Relaxed structures from a DFT study of the asymmetric 77° grain boundary (9 -5 -4 -3)/(-3 8 -5 -7) in hcp Ru

They can include metastable forms and reference structures, such as a clean host or a free molecule. Learned potentials proposed many of the starting structures, and made any amorphous part.

A form of the boundary (Ru202), relaxed in r2SCAN:
202
Lattice="8.3278 0 -0.0053 -1.3171 11.0508 0.0108 -3.3743 -4.0164 30.1923" pbc="T T T"
Ru -0.768 6.834 0.147
Ru 3.396 1.714 0.153
Ru 6.027 10.278 0.405
Ru 3.177 4.328 0.471
Ru 1.639 7.778 0.674
Ru 7.124 1.83 0.776
Ru 5.581 5.269 0.998
Ru 1.421 10.389 1.052
Ru 1.206 2.768 1.315
Ru 5.372 7.88 1.312
Ru 5.147 0.291 1.606
Ru 0.992 5.374 1.631
Ru -0.553 8.831 1.875
Ru 4.939 2.892 1.97
Ru 0.551 0.406 2.248
Ru 3.392 6.321 2.18
Ru 3.164 8.96 2.434
Ru 7.358 3.822 2.524
Ru 2.973 1.343 2.835
Ru 7.11 6.43 2.752
Ru 5.579 9.901 3.018
Ru 2.749 3.942 3.109
Ru 1.173 7.373 3.307
Ru 6.694 1.473 3.42
Ru 5.142 4.852 3.678
Ru 1.007 10.022 3.697
Ru 0.801 2.383 4.014
Ru 4.948 7.466 3.958
Ru 4.72 -0.088 4.22
Ru 0.605 4.984 4.327
Ru -1.034 8.482 4.454
Ru 4.562 2.482 4.707
Ru 0.115 0.047 4.826
Ru 2.953 5.941 4.827
Ru 2.765 8.496 4.905
Ru 6.952 3.477 5.209
Ru 6.717 6.042 5.29
Ru 2.523 0.917 5.487
Ru 5.099 9.516 5.556
Ru 2.373 3.55 5.72
Ru 6.349 1.102 6.037
Ru 0.761 7.055 5.956
Ru 0.221 9.64 6.281
Ru 4.837 4.577 6.382
Ru 4.381 7.167 6.637
Ru 0.485 2.039 6.723
Ru 0.284 4.695 7.096
Ru 2.411 8.864 7.181
Ru -1.576 6.466 7.616
Ru 6.215 9.018 7.62
Ru 4.706 2.25 7.689
Ru 5.386 -0.35 7.809
Ru 2.769 3.968 8.073
Ru 2.18 6.525 8.09
Ru 0.835 -0.174 8.363
Ru 0.196 8.242 8.408
Ru -1.185 1.526 8.586
Ru 6.504 4.053 8.582
Ru 4.533 5.789 8.891
Ru 3.962 8.367 9.053
Ru 2.57 1.635 9.183
Ru 3.26 -0.893 9.261
Ru 0.569 3.349 9.422
Ru -0.02 5.89 9.553
Ru 6.989 -0.783 9.826
Ru -1.99 7.669 9.88
Ru 4.962 0.935 10.082
Ru 4.334 3.47 10.119
Ru 2.362 5.23 10.385
Ru 1.732 7.775 10.45
Ru 0.38 1.06 10.721
Ru -0.261 9.537 10.709
Ru -1.593 2.777 10.929
Ru 6.087 5.304 10.98
Ru 4.771 -1.394 11.342
Ru 4.125 7.072 11.286
Ru 2.788 0.362 11.555
Ru 2.142 2.883 11.553
Ru 0.175 4.627 11.824
Ru -0.475 7.201 11.918
Ru 6.519 0.47 12.192
Ru -2.462 8.962 12.155
Ru 4.544 2.212 12.426
Ru 3.899 4.746 12.485
Ru 1.931 6.491 12.74
Ru 1.266 9.068 12.779
Ru 0.601 -0.236 13.024
Ru -0.061 2.318 13.054
Ru -2.022 4.057 13.306
Ru 5.655 6.606 13.361
Ru 3.675 8.356 13.616
Ru 4.331 -0.125 13.657
Ru 2.354 1.624 13.894
Ru 1.701 4.168 13.945
Ru -0.267 5.906 14.192
Ru -0.927 8.473 14.24
Ru -1.587 -0.823 14.488
Ru 6.08 1.737 14.536
Ru 4.111 3.473 14.784
Ru 3.457 6.021 14.826
Ru 2.134 -0.708 15.124
Ru 1.483 7.77 15.07
Ru 0.161 1.041 15.367
Ru -0.494 3.589 15.41
Ru -2.463 5.325 15.658
Ru 5.205 7.885 15.706
Ru 4.544 -1.412 15.954
Ru 3.884 1.155 16.001
Ru 1.917 2.893 16.249
Ru 1.263 5.438 16.299
Ru -0.714 7.186 16.536
Ru -0.058 -1.294 16.578
Ru -2.038 0.455 16.833
Ru 5.639 3.004 16.887
Ru 3.678 4.744 17.14
Ru 3.016 7.298 17.17
Ru 2.351 -2.007 17.414
Ru 1.686 0.571 17.454
Ru -0.282 2.316 17.709
Ru -0.926 4.849 17.768
Ru 6.079 -1.9 18.039
Ru -2.902 6.591 18.002
Ru 4.092 -0.139 18.276
Ru 3.443 2.434 18.37
Ru 1.476 4.178 18.641
Ru 0.829 6.699 18.638
Ru -0.507 -0.011 18.908
Ru -1.154 8.455 18.852
Ru -2.469 1.758 19.214
Ru 5.21 4.284 19.265
Ru 3.879 -2.475 19.485
Ru 3.237 6.001 19.472
Ru 1.885 -0.714 19.744
Ru 1.255 1.832 19.808
Ru -0.717 3.592 20.075
Ru -1.345 6.127 20.112
Ru 5.607 -0.607 20.314
Ru -3.372 7.845 20.367
Ru 3.637 1.171 20.64
Ru 3.048 3.712 20.772
Ru 0.358 7.954 20.933
Ru 1.048 5.427 21.011
Ru -0.345 -1.305 21.141
Ru -0.915 1.272 21.303
Ru -2.886 3.008 21.611
Ru 4.803 5.536 21.608
Ru 3.422 -1.181 21.786
Ru 2.782 7.235 21.83
Ru 1.438 0.537 22.104
Ru 0.848 3.093 22.121
Ru -1.769 7.411 22.385
Ru -1.089 4.812 22.505
Ru -2.598 -1.956 22.574
Ru 5.194 0.596 22.577
Ru 1.206 -1.802 23.013
Ru 3.334 2.367 23.098
Ru 3.132 5.022 23.471
Ru -0.764 -0.106 23.556
Ru -1.22 2.484 23.811
Ru 3.396 -2.579 23.913
Ru 2.856 0.006 24.238
Ru -2.732 5.96 24.157
Ru 1.244 3.511 24.474
Ru -1.481 -2.454 24.637
Ru 1.095 6.145 24.707
Ru -3.1 1.019 24.904
Ru -3.335 3.585 24.985
Ru 0.852 -1.435 25.289
Ru 0.664 1.121 25.367
Ru 3.502 7.014 25.368
Ru -0.945 4.58 25.487
Ru 4.651 -1.42 25.74
Ru 3.013 2.078 25.867
Ru -1.103 7.15 25.974
Ru -1.331 -0.404 26.236
Ru 2.817 4.679 26.18
Ru 2.61 -2.961 26.497
Ru -1.525 2.209 26.516
Ru -3.077 5.588 26.774
Ru 2.444 -0.311 26.887
Ru 0.868 3.12 27.084
Ru -1.962 -2.839 27.175
Ru -3.492 0.631 27.442
Ru 0.644 5.719 27.359
Ru -3.74 3.239 27.67
Ru 0.453 -1.898 27.759
Ru 3.067 6.656 27.946
Ru 0.225 0.741 28.013
Ru -1.322 4.17 28.223
Ru 4.17 -1.769 28.319
Ru 2.626 1.687 28.563
Ru -1.53 6.77 28.587
Ru -1.755 -0.818 28.882
Ru 2.411 4.293 28.879
Ru 2.197 -3.327 29.142
Ru -1.963 1.792 29.196
Ru -3.506 5.232 29.418
Ru 1.979 -0.716 29.519
Ru 0.441 2.733 29.722
Ru -2.41 -3.217 29.789
Ru 4.386 0.228 30.047
Ru 0.222 5.348 30.041
